Relaxed crystal structures

LiScTl (P-6m2), relaxed in r2SCAN:
{"group": "P-6m2", "cell": {"a": 4.646, "c": 9.929}, "sites": [["Li", "1a", 0, 0, 0], ["Li", "2h", "1/3", "2/3", 0.3084], ["Sc", "1f", "2/3", "1/3", 0.5], ["Sc", "2i", "2/3", "1/3", 0.1671], ["Tl", "1c", "1/3", "2/3", 0], ["Tl", "2g", 0, 0, 0.3383]]}

LiYTl (P-62m), relaxed in r2SCAN:
{"group": "P-62m", "cell": {"a": 7.198, "c": 4.817}, "sites": [["Y", "3f", 0.5696, 0, 0], ["Li", "3g", 0.2286, 0, 0.5], ["Tl", "1a", 0, 0, 0], ["Tl", "2d", "1/3", "2/3", 0.5]]}

YMgTl (P-62m), relaxed in r2SCAN:
{"group": "P-62m", "cell": {"a": 7.538, "c": 4.63}, "sites": [["Y", "3f", 0.5711, 0, 0], ["Mg", "3g", 0.2429, 0, 0.5], ["Tl", "1a", 0, 0, 0], ["Tl", "2d", "1/3", "2/3", 0.5]]}

LuMgTl (P-62m), relaxed in r2SCAN:
{"group": "P-62m", "cell": {"a": 7.408, "c": 4.566}, "sites": [["Lu", "3f", 0.5685, 0, 0], ["Mg", "3g", 0.2431, 0, 0.5], ["Tl", "1a", 0, 0, 0], ["Tl", "2d", "1/3", "2/3", 0.5]]}

LiScTl (P63/mmc), relaxed in r2SCAN:
{"group": "P6_3/mmc", "cell": {"a": 4.684, "c": 13.036}, "sites": [["Sc", "2a", 0, 0, 0], ["Sc", "2b", 0, 0, 0.25], ["Tl", "4f", "1/3", "2/3", 0.1283], ["Li", "4f", "1/3", "2/3", 0.6095]]}

LiYTl (P63/mmc), relaxed in r2SCAN:
{"group": "P6_3/mmc", "cell": {"a": 4.826, "c": 14.106}, "sites": [["Y", "2a", 0, 0, 0], ["Y", "2b", 0, 0, 0.25], ["Tl", "4f", "1/3", "2/3", 0.129], ["Li", "4f", "1/3", "2/3", 0.6138]]}

LiScTl (P-6m2), relaxed in r2SCAN:
{"group": "P-6m2", "cell": {"a": 4.709, "c": 3.267}, "sites": [["Sc", "1a", 0, 0, 0], ["Tl", "1d", "1/3", "2/3", 0.5], ["Li", "1f", "2/3", "1/3", 0.5]]}

LiScTl (P63/mmc), relaxed in r2SCAN:
{"group": "P6_3/mmc", "cell": {"a": 4.693, "c": 6.477}, "sites": [["Sc", "2a", 0, 0, 0], ["Tl", "2c", "1/3", "2/3", 0.25], ["Li", "2d", "1/3", "2/3", 0.75]]}

CaYTl (P63/mmc), relaxed in r2SCAN:
{"group": "P6_3/mmc", "cell": {"a": 5.32, "c": 7.17}, "sites": [["Y", "2a", 0, 0, 0], ["Tl", "2c", "1/3", "2/3", 0.25], ["Ca", "2d", "1/3", "2/3", 0.75]]}

ScMgTl (P63/mmc), relaxed in r2SCAN:
{"group": "P6_3/mmc", "cell": {"a": 4.812, "c": 6.664}, "sites": [["Sc", "2a", 0, 0, 0], ["Tl", "2c", "1/3", "2/3", 0.25], ["Mg", "2d", "1/3", "2/3", 0.75]]}

LiLuTl (P63/mmc), relaxed in r2SCAN:
{"group": "P6_3/mmc", "cell": {"a": 4.767, "c": 13.615}, "sites": [["Lu", "2a", 0, 0, 0], ["Lu", "2b", 0, 0, 0.25], ["Tl", "4f", "1/3", "2/3", 0.128], ["Li", "4f", "1/3", "2/3", 0.6116]]}
